Relaxed structures from a DFT study of these cases:
- HfCl4 adsorbed on a full inhibitor layer of butanal (bound by butanal → C4H7O* + ½ H2; 6.1 per nm²) on bare Co(0001)
- the reaction [C4H7O]* + HfCl4 → Cl* + [C4H7O]HfCl3* at a full inhibitor layer of butanal (bound by butanal → C4H7O* + ½ H2; 6.1 per nm²) on bare Co(0001)
- HfCl4 adsorbed on a full inhibitor layer of butanal (bound by butanal → C4H7O* + ½ H2; 6.1 per nm²), less one molecule per cell, on bare Co(0001)
- the reaction [C4H7O]* + HfCl4 → Cl* + [C4H7O]HfCl3* at a full inhibitor layer of butanal (bound by butanal → C4H7O* + ½ H2; 6.1 per nm²), less one molecule per cell, on bare Co(0001)

They can include metastable forms and reference structures, such as a clean host or a free molecule. Learned potentials proposed many of the starting structures, and made any amorphous part.

A slab (C36Cl4Co112H63HfO9, net moment 197.6 μB), relaxed in r2SCAN+rVV10 with the first 56 atoms held:
225
Lattice="13.0347 0 0 -6.5174 11.2884 0 0 0 30" pbc="T T F"
Co 3.724 0.537 6
Co 10.242 0.537 6
Co -0.466 1.344 6
Co 6.052 1.344 6
Co 1.862 2.15 6
Co 8.38 2.15 6
Co 4.19 2.957 6
Co 10.707 2.957 6
Co 0 3.763 6
Co 6.517 3.763 6
Co 2.328 4.569 6
Co 8.845 4.569 6
Co -1.862 5.375 6
Co 4.655 5.375 6
Co 0.465 6.182 6
Co 6.983 6.182 6
Co -3.724 6.988 6
Co 2.793 6.988 6
Co -1.397 7.794 6
Co 5.121 7.794 6
Co 0.931 8.601 6
Co 7.448 8.601 6
Co -3.259 9.407 6
Co 3.259 9.407 6
Co -0.931 10.213 6
Co 5.586 10.213 6
Co -5.121 11.02 6
Co 1.397 11.02 6
Co 5.121 0.269 8.001
Co 11.638 0.269 8.001
Co 0.931 1.075 8.001
Co 7.448 1.075 8.001
Co 3.259 1.881 8.001
Co 9.776 1.881 8.001
Co -0.931 2.688 8.001
Co 5.586 2.688 8.001
Co 1.397 3.494 8.001
Co 7.914 3.494 8.001
Co 3.724 4.3 8.001
Co 10.242 4.3 8.001
Co -0.465 5.107 8.001
Co 6.052 5.107 8.001
Co 1.862 5.913 8.001
Co 8.38 5.913 8.001
Co -2.328 6.719 8.001
Co 4.19 6.719 8.001
Co 0 7.526 8.001
Co 6.517 7.526 8.001
Co -4.19 8.332 8.001
Co 2.328 8.332 8.001
Co -1.862 9.138 8.001
Co 4.655 9.138 8.001
Co 0.466 9.945 8.001
Co 6.983 9.945 8.001
Co -3.724 10.751 8.001
Co 2.793 10.751 8.001
Co 3.737 0.538 10.037
Co 10.26 0.539 10.02
Co 6.081 1.341 10.025
Co 4.197 2.938 10.031
Co 10.71 2.954 10.047
Co -0.002 3.784 10.045
Co 6.53 3.752 10.043
Co 4.662 5.366 10.04
Co -1.407 7.795 10.024
Co 3.274 9.402 10.047
Co 5.589 10.203 9.982
Co -0.422 1.332 10.079
Co 8.384 2.137 10.076
Co 1.851 2.158 10.108
Co 2.326 4.569 10.058
Co 8.855 4.567 10.06
Co -1.859 5.399 10.068
Co 0.473 6.196 10.074
Co 7.007 6.182 10.081
Co -3.723 6.998 10.104
Co 2.806 6.979 10.062
Co 5.148 7.768 10.052
Co 0.939 8.613 10.057
Co 7.453 8.617 10.104
Co -3.267 9.402 10.051
Co -0.921 10.231 10.078
Co 1.385 11.033 10.1
Co -5.123 11.07 10.074
Co 11.618 0.226 11.939
Co -0.889 2.696 11.929
Co 3.729 4.273 11.919
Co 4.71 9.113 11.945
Co -3.736 10.746 11.938
Co 5.134 0.35 12.015
Co 3.256 1.816 11.984
Co 9.76 1.886 11.989
Co 5.588 2.652 12.022
Co 7.912 3.471 11.98
Co 10.293 4.269 11.977
Co -0.445 5.077 12.028
Co 6.024 5.068 12.008
Co 1.865 5.849 12.04
Co 8.387 5.857 12.008
Co 4.246 6.683 12.028
Co -0.034 7.529 11.973
Co 2.363 8.311 11.988
Co -1.859 9.115 11.98
Co 7.001 10.046 12.003
Co 2.82 10.741 11.959
Co 7.438 1.057 12.116
Co 1.426 3.477 12.063
Co -2.328 6.701 12.1
Co 6.529 7.478 12.079
Co -4.16 8.324 12.13
Co 0.456 9.839 12.105
Co 0.77 1.151 12.615
C 6.148 3.783 13.537
C 4.25 8.398 13.596
C -5.222 9.386 13.591
O 1.759 10.245 13.605
C 8.234 0.268 13.676
O 0.599 5.677 13.704
C 0.485 6.971 13.672
O 3.312 7.497 13.685
O 7.537 8.102 13.697
C -1.284 10.985 13.739
O 2.479 1.623 13.848
C 1.909 2.784 13.759
C -3.166 6.577 13.776
O -0.991 9.735 13.762
O 11.467 0.401 13.884
C -0.433 0.896 14.072
Cl 10.468 3.295 14.114
O 7.39 3.651 14.074
H 4.095 3.781 14.105
O 8.887 5.753 14.061
C 5.071 3.875 14.588
H -1.997 8.106 14.722
H 5.664 9.514 14.683
H -4.414 11.023 14.731
H 4.64 5.939 14.779
H 1.386 8.537 14.775
H -3.536 9.521 14.802
C -4.54 9.946 14.819
H 2.336 4.513 14.879
C 4.721 9.018 14.877
H 4.241 1.06 15.009
H 9.613 1.093 15.024
C -2.646 7.278 14.993
C 0.755 7.674 14.976
H 4.001 9.833 15.013
C 5.088 0.373 15.072
C 8.572 0.765 15.057
C 1.822 3.566 15.057
H 5.967 1.021 15.179
H 0.785 3.888 15.181
H 7.972 1.651 15.26
H 5.191 3.022 15.256
H -0.188 8.121 15.297
C 5.148 5.181 15.372
H 6.192 5.514 15.39
C -0.139 1.239 15.511
H -1.014 5.949 15.454
H -3.52 7.659 15.527
H -0.103 2.327 15.57
H 0.861 0.89 15.746
Hf 8.52 4.323 15.696
H 2.298 6.407 15.692
C -1.928 6.311 15.919
H 2.496 10.142 15.916
H -2.508 5.393 16.044
H 5.646 7.48 16.015
H 7.501 8.497 16.034
C 1.361 6.815 16.075
H 3.902 7.466 16.071
C 4.769 8.119 16.104
C -5.254 9.546 16.113
H 0.847 10.608 16.068
C 1.86 10.995 16.146
H 6.854 10.107 16.168
H -2.502 10.189 16.181
H 2.218 1.824 16.295
C 2.367 2.9 16.323
H 0.729 5.954 16.293
H -0.791 9.971 16.258
C -1.57 10.734 16.274
H 5.121 10.982 16.316
H 10.96 1.293 16.39
H 3.446 3.028 16.362
C 11.881 0.732 16.52
C 4.61 5.163 16.801
H 3.55 5.402 16.831
Cl 6.952 3.075 17.028
Cl 7.987 6.198 17.068
H 2.261 8.458 17.162
Cl 10.11 3.445 17.295
H 4.757 4.203 17.285
C -1.703 6.872 17.31
H -1.27 7.873 17.264
H 5.134 5.897 17.413
C 1.621 7.601 17.351
C -4.492 9.751 17.412
H 0.642 3.427 17.528
C 4.804 8.799 17.468
H -3.617 9.102 17.481
H -4.159 10.782 17.544
C 8.642 0.145 17.58
C 4.973 0.187 17.601
H 4.225 0.983 17.626
C 1.732 3.472 17.584
H 4.007 9.534 17.591
H 9.688 0.39 17.747
H 2.004 4.516 17.738
H 5.747 9.303 17.666
H 5.942 0.65 17.778
H -2.649 6.944 17.845
H 0.698 7.977 17.792
H 8.066 1.023 17.859
H -1.035 6.234 17.89
C 12.359 0.883 17.956
H 0.32 0.457 18.098
H 2.116 6.981 18.103
H 4.673 8.045 18.248
H -0.639 1.93 18.253
H -5.137 9.5 18.257
H 1.859 10.622 18.264
H -1.753 10.794 18.429
H 2.045 2.916 18.47
H 11.683 0.376 18.647

A slab (C36Cl4Co112H63HfO9, net moment 197 μB), relaxed in r2SCAN+rVV10 with the first 56 atoms held:
225
Lattice="13.0347 0 0 -6.5174 11.2884 0 0 0 30" pbc="T T F"
Co 3.724 0.537 6
Co 10.242 0.537 6
Co -0.466 1.344 6
Co 6.052 1.344 6
Co 1.862 2.15 6
Co 8.38 2.15 6
Co 4.19 2.957 6
Co 10.707 2.957 6
Co 0 3.763 6
Co 6.517 3.763 6
Co 2.328 4.569 6
Co 8.845 4.569 6
Co -1.862 5.375 6
Co 4.655 5.375 6
Co 0.465 6.182 6
Co 6.983 6.182 6
Co -3.724 6.988 6
Co 2.793 6.988 6
Co -1.397 7.794 6
Co 5.121 7.794 6
Co 0.931 8.601 6
Co 7.448 8.601 6
Co -3.259 9.407 6
Co 3.259 9.407 6
Co -0.931 10.213 6
Co 5.586 10.213 6
Co -5.121 11.02 6
Co 1.397 11.02 6
Co 5.121 0.269 8.001
Co 11.638 0.269 8.001
Co 0.931 1.075 8.001
Co 7.448 1.075 8.001
Co 3.259 1.881 8.001
Co 9.776 1.881 8.001
Co -0.931 2.688 8.001
Co 5.586 2.688 8.001
Co 1.397 3.494 8.001
Co 7.914 3.494 8.001
Co 3.724 4.3 8.001
Co 10.242 4.3 8.001
Co -0.465 5.107 8.001
Co 6.052 5.107 8.001
Co 1.862 5.913 8.001
Co 8.38 5.913 8.001
Co -2.328 6.719 8.001
Co 4.19 6.719 8.001
Co 0 7.526 8.001
Co 6.517 7.526 8.001
Co -4.19 8.332 8.001
Co 2.328 8.332 8.001
Co -1.862 9.138 8.001
Co 4.655 9.138 8.001
Co 0.466 9.945 8.001
Co 6.983 9.945 8.001
Co -3.724 10.751 8.001
Co 2.793 10.751 8.001
Co 6.066 1.337 10.038
Co 10.719 2.941 10.025
Co 0.001 3.771 10.042
Co 8.836 4.557 10.037
Co 4.658 5.388 10.008
Co 0.458 6.184 10.042
Co 6.99 6.199 10.033
Co 2.814 6.991 10.039
Co 0.916 8.599 10.028
Co 3.268 9.413 10.041
Co 5.618 10.22 10.048
Co 10.246 0.499 10.064
Co 3.727 0.567 10.066
Co -0.471 1.349 10.055
Co 8.373 2.149 10.086
Co 1.873 2.162 10.05
Co 4.209 2.973 10.069
Co 6.531 3.785 10.096
Co 2.334 4.582 10.076
Co -1.878 5.408 10.083
Co -3.713 6.977 10.089
Co -1.452 7.797 10.14
Co 5.138 7.817 10.07
Co 7.452 8.611 10.053
Co -3.256 9.432 10.052
Co -0.953 10.204 10.067
Co -5.101 11.02 10.052
Co 1.405 11.018 10.069
Co 0.928 1.046 11.909
Co 9.814 1.851 11.931
Co 10.287 4.225 11.932
Co -4.126 8.335 11.947
Co 2.336 8.373 11.931
Co 0.451 9.94 11.925
Co 11.651 0.204 12.011
Co 5.11 0.281 12.017
Co 3.273 1.943 12.033
Co 5.602 2.6 12.02
Co -0.901 2.652 12.034
Co 1.398 3.516 12.014
Co 3.741 4.354 12.035
Co -0.486 5.066 11.962
Co 6.018 5.142 12.006
Co 8.379 5.899 12.005
Co 1.851 5.974 11.976
Co 4.244 6.733 11.967
Co -0.038 7.515 11.967
Co 6.574 7.517 11.992
Co 4.623 9.175 12.039
Co 7.037 9.919 12.048
Co -3.698 10.763 12.008
Co 7.488 1.012 12.084
Co 7.909 3.423 12.077
Co -1.869 9.15 12.181
Co 2.764 10.809 12.177
Co -2.381 6.71 12.501
C 2.703 4.02 13.591
O 9.256 4.548 13.564
C -1.988 10.714 13.625
O 2.355 2.751 13.698
O 6.627 3.189 13.688
C 6.108 4.381 13.697
C 9.395 5.868 13.713
C 4.225 8.47 13.744
C 8.387 0.405 13.79
C -0.743 1.953 13.788
Cl 1.324 7.635 13.803
C 7.102 9.261 13.813
O 12.063 0.716 13.895
O -0.679 5.239 13.894
O 4.299 7.224 13.883
O 6.931 8.019 13.92
C -1.351 6.294 14.049
H 9.669 2.158 14.054
H 2.737 0.544 14.152
O -1.198 9.833 14.261
C 3.603 0.071 14.626
C 8.989 1.516 14.643
O 1.194 10.855 14.57
H 3.003 5.798 14.731
C 2.456 4.861 14.813
H 1.398 5.138 14.772
H 4.445 10.264 14.845
H 4.344 2.062 14.85
H 8.142 2.167 14.895
H 0.176 3.515 14.895
H 7.817 6.453 14.937
H -5.337 10.991 14.904
C 8.899 6.384 15.018
C 4.014 9.275 14.987
H 2.936 9.445 15.042
C -0.493 2.682 15.083
C 5.784 4.899 15.069
H 4.716 5.099 15.096
H -3.815 7.416 15.12
C 7.231 10.035 15.099
H 6.204 5.903 15.171
H -1.46 3.148 15.318
H -0.601 7.782 15.257
H -3.259 10.578 15.303
C 4.357 1.136 15.428
C -1.226 6.905 15.427
H 6.208 10.292 15.373
H 5.436 0.904 15.458
H 10.695 0.785 15.712
H -2.159 7.317 15.781
C 9.674 1.074 15.938
H 1.021 1.493 15.986
H 7.285 3.739 16.034
H -4.111 9.055 16.005
Hf -0.027 10.118 15.995
H 5.75 2.995 16.059
H 3.713 3.662 16.061
C 2.745 4.15 16.127
H 5.503 8.191 16.087
C 0.013 1.827 16.242
H 2.025 3.348 16.244
C 6.233 3.959 16.184
H 8.722 4.589 16.155
H -0.793 4.951 16.203
C 9.234 5.54 16.242
H 0.534 6.06 16.236
H 9.18 0.182 16.315
H 12.456 0.918 16.333
H -2.745 5.284 16.265
C 4.496 8.575 16.256
C -5.146 9.292 16.256
C -0.532 5.983 16.434
H 3.87 7.698 16.426
H 7.393 8.333 16.394
C 3.833 1.336 16.84
H 2.779 1.601 16.823
H 10.227 3.016 16.764
C 9.655 2.129 17.033
Cl 1.383 8.526 16.963
H 8.636 2.444 17.254
C 2.739 5.058 17.347
H 3.524 5.813 17.28
H 4.996 10.417 17.292
H 3.95 0.434 17.431
H 4.37 2.131 17.355
Cl -1.885 9.404 17.372
H 1.797 5.582 17.48
C 8.836 6.247 17.529
H 7.783 6.525 17.514
C 4.469 9.48 17.48
H -4.594 11.005 17.465
Cl 6.887 0.541 17.581
C 0.029 2.54 17.59
H 0.609 3.461 17.569
C 5.998 4.469 17.603
C -5.152 10.075 17.559
H 5.997 5.559 17.656
H -3.621 7.162 17.674
H 3.451 9.739 17.767
H -0.976 2.802 17.916
C -0.791 6.224 17.915
H 6.874 10.322 17.882
H 10.076 1.724 17.956
H 5.044 4.131 18
H -1.825 6.019 18.182
H -0.563 7.241 18.223
H 6.774 4.105 18.279
H 2.918 4.476 18.254
H 4.945 8.995 18.334
H 0.467 1.891 18.353
H 8.993 5.605 18.398
H -4.676 9.494 18.351
H -0.168 5.547 18.505

A slab (C32Cl4Co112H56HfO8, net moment 198.8 μB), relaxed in r2SCAN+rVV10 with the first 56 atoms held:
213
Lattice="13.0347 0 0 -6.5174 11.2884 0 0 0 30" pbc="T T F"
Co 3.724 0.537 6
Co 10.242 0.537 6
Co -0.466 1.344 6
Co 6.052 1.344 6
Co 1.862 2.15 6
Co 8.38 2.15 6
Co 4.19 2.957 6
Co 10.707 2.957 6
Co 0 3.763 6
Co 6.517 3.763 6
Co 2.328 4.569 6
Co 8.845 4.569 6
Co -1.862 5.375 6
Co 4.655 5.375 6
Co 0.465 6.182 6
Co 6.983 6.182 6
Co -3.724 6.988 6
Co 2.793 6.988 6
Co -1.397 7.794 6
Co 5.121 7.794 6
Co 0.931 8.601 6
Co 7.448 8.601 6
Co -3.259 9.407 6
Co 3.259 9.407 6
Co -0.931 10.213 6
Co 5.586 10.213 6
Co -5.121 11.02 6
Co 1.397 11.02 6
Co 5.121 0.269 8.001
Co 11.638 0.269 8.001
Co 0.931 1.075 8.001
Co 7.448 1.075 8.001
Co 3.259 1.881 8.001
Co 9.776 1.881 8.001
Co -0.931 2.688 8.001
Co 5.586 2.688 8.001
Co 1.397 3.494 8.001
Co 7.914 3.494 8.001
Co 3.724 4.3 8.001
Co 10.242 4.3 8.001
Co -0.465 5.107 8.001
Co 6.052 5.107 8.001
Co 1.862 5.913 8.001
Co 8.38 5.913 8.001
Co -2.328 6.719 8.001
Co 4.19 6.719 8.001
Co 0 7.526 8.001
Co 6.517 7.526 8.001
Co -4.19 8.332 8.001
Co 2.328 8.332 8.001
Co -1.862 9.138 8.001
Co 4.655 9.138 8.001
Co 0.466 9.945 8.001
Co 6.983 9.945 8.001
Co -3.724 10.751 8.001
Co 2.793 10.751 8.001
Co 6.056 1.352 10.046
Co -0.004 3.769 10.027
Co -1.86 5.365 10.04
Co 4.639 5.378 10.044
Co 6.987 6.19 10.029
Co -3.249 9.401 10.036
Co -0.903 10.208 10.031
Co 5.579 10.212 10.002
Co -5.094 11.032 10.027
Co 3.74 0.544 10.057
Co 10.254 0.542 10.061
Co -0.445 1.341 10.064
Co 1.891 2.157 10.05
Co 8.377 2.169 10.088
Co 4.214 2.973 10.086
Co 10.712 2.966 10.063
Co 6.536 3.773 10.101
Co 2.343 4.567 10.051
Co 8.832 4.573 10.11
Co 0.45 6.187 10.056
Co -3.726 7.004 10.08
Co 2.81 6.998 10.057
Co -1.389 7.782 10.05
Co 5.145 7.794 10.07
Co 0.942 8.589 10.063
Co 7.465 8.608 10.089
Co 3.266 9.422 10.094
Co 1.409 11.034 10.091
Co 1.839 5.911 11.903
Co -1.843 9.125 11.948
Co -3.692 10.709 11.947
Co 5.137 0.229 11.953
Co 11.698 0.259 12.045
Co 0.964 1.068 11.977
Co 7.413 1.067 12.027
Co 3.352 1.819 12.045
Co 9.751 1.882 11.987
Co -0.95 2.654 12.007
Co 5.605 2.651 12.046
Co 1.362 3.516 11.978
Co 10.266 4.287 12.042
Co -0.471 5.055 12.026
Co 6.021 5.163 11.989
Co 8.39 5.927 12.023
Co -2.33 6.722 11.963
Co 2.358 8.288 12.019
Co 4.71 9.127 12.02
Co 0.47 9.863 12.027
Co 6.975 10.026 11.965
Co 3.687 4.255 12.095
Co 4.228 6.705 12.059
Co -0.019 7.5 12.06
Co 6.558 7.516 12.058
Co -4.174 8.353 12.11
Co 2.807 10.693 12.077
Co 7.905 3.433 12.236
O 2.031 2.245 13.529
C 2.681 3.422 13.524
C 11.581 1.798 13.603
C 9.274 5.304 13.605
C -5.306 9.433 13.57
C 7.744 0.343 13.701
O 10.554 0.99 13.681
C 6.159 4.565 13.726
C 4.043 8.575 13.658
O 1.572 10.374 13.717
O 9.178 4.012 13.795
C 0.036 6.8 13.791
O 3.28 7.528 13.782
O 7.584 8.142 13.766
O 6.371 3.307 13.861
O -0.094 5.562 14
H -4.519 11.215 14.447
H -2.689 6.944 14.45
H 0.769 8.59 14.686
H 5.045 10.128 14.72
H 3.23 5.029 14.812
C -3.327 6.119 14.8
H 6.653 6.331 14.759
C -4.868 10.229 14.775
C -0.797 2.155 14.914
H -0.495 3.207 14.863
C 2.718 4.066 14.881
C 4.33 9.332 14.933
H 0.147 1.596 14.96
H 7.833 2.027 15.035
C 6.133 5.395 14.979
C 0.228 7.696 14.995
H -2.977 9.244 14.99
C 7.716 0.946 15.075
H 1.674 4.293 15.139
H 5.09 5.697 15.138
H 8.802 6.632 15.149
H 3.38 9.822 15.191
H 5.585 1.1 15.265
H -0.78 8.046 15.264
H -5.772 10.411 15.379
H 8.559 0.513 15.627
H -1.707 4.969 15.607
C -3.806 9.554 15.638
H 4.359 2.921 15.665
H -0.303 10.797 15.668
C 6.402 0.583 15.779
C -2.666 5.365 15.949
H 1.886 6.671 15.873
H 5.766 8.027 15.855
H 2.777 2.245 16.015
C 3.338 3.182 15.961
H 7.693 4.331 15.993
H 10.442 2.404 16.067
C 4.8 8.474 16.105
H -4.215 8.648 16.09
H 11.157 0.814 16.204
C 11.397 1.88 16.155
H 9.754 4.505 16.222
C 6.702 4.729 16.225
C 0.913 7.05 16.194
H 3.69 0.092 16.261
H 4.095 7.651 16.258
H 6.088 3.867 16.495
H 0.337 6.189 16.544
C -3.299 10.503 16.708
H -1.895 7.157 16.92
H 1.685 8.921 16.961
H 7.371 6.583 17.129
C -2.469 6.261 17.167
C 6.442 0.953 17.255
C 3.333 3.876 17.316
H 3.837 4.845 17.261
C 1.097 8.067 17.312
H -2.551 10.02 17.346
H 5.675 10.09 17.267
H -4.124 10.859 17.331
H 6.723 2 17.39
C -0.899 2.314 17.413
H -0.673 3.384 17.384
C 6.782 5.701 17.394
C 4.929 9.297 17.38
H 0.053 1.782 17.513
H -3.428 6.59 17.574
H 3.98 9.773 17.64
H 5.473 0.801 17.735
H 2.311 4.056 17.658
H 5.791 6.054 17.689
H 0.135 8.455 17.657
H 7.177 0.343 17.788
H -1.935 5.737 17.964
H 3.843 3.278 18.074
H 1.612 7.635 18.173
H 5.236 8.675 18.223
H 11.549 2.119 18.314
H 7.248 5.241 18.268
Cl -4.932 8.642 19.331
Cl 2.468 1.04 19.848
Cl -1.332 9.668 20.006
Hf -3.551 10.146 20.403
Cl -3.909 9.912 22.66

A slab (C32Cl4Co112H56HfO8, net moment 198.4 μB), relaxed in r2SCAN+rVV10 with the first 56 atoms held:
213
Lattice="13.0347 0 0 -6.5174 11.2884 0 0 0 30" pbc="T T F"
Co 3.724 0.537 6
Co 10.242 0.537 6
Co -0.466 1.344 6
Co 6.052 1.344 6
Co 1.862 2.15 6
Co 8.38 2.15 6
Co 4.19 2.957 6
Co 10.707 2.957 6
Co 0 3.763 6
Co 6.517 3.763 6
Co 2.328 4.569 6
Co 8.845 4.569 6
Co -1.862 5.375 6
Co 4.655 5.375 6
Co 0.465 6.182 6
Co 6.983 6.182 6
Co -3.724 6.988 6
Co 2.793 6.988 6
Co -1.397 7.794 6
Co 5.121 7.794 6
Co 0.931 8.601 6
Co 7.448 8.601 6
Co -3.259 9.407 6
Co 3.259 9.407 6
Co -0.931 10.213 6
Co 5.586 10.213 6
Co -5.121 11.02 6
Co 1.397 11.02 6
Co 5.121 0.269 8.001
Co 11.638 0.269 8.001
Co 0.931 1.075 8.001
Co 7.448 1.075 8.001
Co 3.259 1.881 8.001
Co 9.776 1.881 8.001
Co -0.931 2.688 8.001
Co 5.586 2.688 8.001
Co 1.397 3.494 8.001
Co 7.914 3.494 8.001
Co 3.724 4.3 8.001
Co 10.242 4.3 8.001
Co -0.465 5.107 8.001
Co 6.052 5.107 8.001
Co 1.862 5.913 8.001
Co 8.38 5.913 8.001
Co -2.328 6.719 8.001
Co 4.19 6.719 8.001
Co 0 7.526 8.001
Co 6.517 7.526 8.001
Co -4.19 8.332 8.001
Co 2.328 8.332 8.001
Co -1.862 9.138 8.001
Co 4.655 9.138 8.001
Co 0.466 9.945 8.001
Co 6.983 9.945 8.001
Co -3.724 10.751 8.001
Co 2.793 10.751 8.001
Co 6.049 1.352 10.032
Co 8.397 2.156 10.037
Co -0.004 3.766 10.023
Co 2.353 4.562 10.033
Co -1.86 5.36 10.041
Co 6.982 6.184 10.018
Co -1.384 7.783 10.043
Co -3.253 9.399 10.028
Co -0.908 10.207 10.037
Co 5.587 10.204 10.016
Co -5.109 11.03 10.037
Co 10.247 0.537 10.068
Co 3.735 0.553 10.071
Co -0.444 1.353 10.069
Co 1.878 2.16 10.091
Co 4.199 2.963 10.089
Co 10.725 2.968 10.087
Co 6.533 3.764 10.053
Co 8.848 4.581 10.083
Co 4.651 5.386 10.095
Co 0.453 6.176 10.061
Co -3.723 7.007 10.071
Co 2.816 7.004 10.065
Co 5.141 7.798 10.069
Co 0.94 8.59 10.066
Co 7.47 8.607 10.088
Co 3.266 9.429 10.106
Co 1.415 11.02 10.101
Co 1.836 5.893 11.902
Co -2.332 6.724 11.94
Co -1.859 9.111 11.946
Co -3.693 10.695 11.926
Co 5.136 0.227 11.961
Co 11.717 0.233 12.018
Co 0.974 1.034 12.042
Co 7.38 1.119 11.975
Co 9.74 1.893 11.969
Co 5.6 2.696 12.02
Co 7.911 3.441 12.041
Co 1.369 3.535 11.986
Co -0.492 5.06 12.034
Co 6.074 5.101 12.003
Co 8.377 5.909 12.002
Co 6.547 7.488 12.013
Co 2.326 8.303 12.015
Co 4.691 9.111 12.038
Co 6.974 9.983 11.991
Co 3.271 1.801 12.09
Co -0.933 2.635 12.072
Co 3.71 4.326 12.069
Co 10.25 4.299 12.069
Co 4.212 6.728 12.11
Co -0.028 7.498 12.058
Co -4.184 8.337 12.128
Co 0.455 9.891 12.062
Co 2.811 10.724 12.144
C 7.104 0.138 13.562
O 10.366 0.837 13.587
C 11.4 1.66 13.559
C 5.243 4.611 13.598
C 9.058 5.188 13.611
C 7.614 9.312 13.618
C 1.845 2.969 13.671
O 4.726 3.406 13.718
O 9 3.889 13.742
C 3.945 8.582 13.666
O 1.504 10.487 13.716
O 2.071 1.693 13.772
C -0.191 6.835 13.797
O 3.191 7.525 13.785
O 7.501 8.016 13.756
O -0.45 5.624 14.026
H 5.463 1.049 14.621
H -2.97 6.798 14.567
H 2.541 4.667 14.712
H 5.927 6.313 14.671
H 0.568 8.628 14.678
H -2.985 9.423 14.718
H -4.96 11.115 14.663
C 6.322 0.401 14.822
H 4.968 10.102 14.756
C -1.095 2.028 14.921
H -0.792 3.08 14.892
C 1.952 3.771 14.939
C 5.413 5.374 14.885
C 9.407 5.968 14.854
C 4.195 9.354 14.942
C -5.038 10.049 14.874
C 0.018 7.739 14.993
H -0.166 1.458 15.06
H 0.951 4.172 15.145
H 3.264 9.911 15.119
H 8.478 6.464 15.164
H -0.567 10.726 15.199
H 4.415 5.636 15.265
H -0.988 8.087 15.28
H 7.548 2.024 15.519
H 7.125 4.238 15.504
C -3.735 9.554 15.512
H 7.172 9.911 15.59
H -2.112 4.69 15.664
H 1.69 6.713 15.844
C 7.233 1.04 15.879
H 10.058 2.316 15.909
H 3.495 2.632 15.888
C 6.177 4.571 15.937
H 8.142 0.437 15.964
C 10.002 5.17 16.005
H 5.495 8.028 16.037
H -3.891 8.572 15.965
H 3.555 0.21 16.064
H 10.724 0.713 16.111
C 10.989 1.772 16.084
C 2.512 3.034 16.148
H 5.611 3.668 16.177
C 0.712 7.076 16.177
C 4.527 8.52 16.177
H 9.314 4.369 16.29
H 3.783 7.727 16.292
H 1.878 2.173 16.382
H 0.145 6.2 16.503
C -3.215 10.547 16.535
H -2.082 6.884 16.946
H 7.015 6.285 16.966
H 1.431 8.95 16.989
H -2.326 10.174 17.047
H 3.222 4.833 17.133
C 6.551 1.144 17.236
H 5.596 1.672 17.167
C 6.435 5.386 17.195
C -2.749 6.058 17.209
C 0.884 8.063 17.323
H -3.987 10.769 17.282
C 11.622 2.188 17.404
H -1.14 3.248 17.394
C 2.616 3.95 17.36
C 4.564 9.387 17.428
H 5.339 10.156 17.357
H 6.346 0.152 17.646
H -0.5 1.618 17.598
H -3.67 6.494 17.602
H 3.609 9.897 17.58
H 1.63 4.303 17.674
H 5.499 5.712 17.658
H -0.086 8.399 17.701
H 6.994 4.81 17.936
H 7.178 1.68 17.953
H -2.277 5.496 18.018
H 10.943 2.026 18.244
H 3.075 3.44 18.208
H 1.434 7.624 18.158
H 4.772 8.791 18.318
Cl 7.784 8.579 18.84
Cl 1.779 0.99 19.63
Cl -1.811 9.832 19.934
Hf -4.092 10.116 20.112
Cl -4.649 9.722 22.304
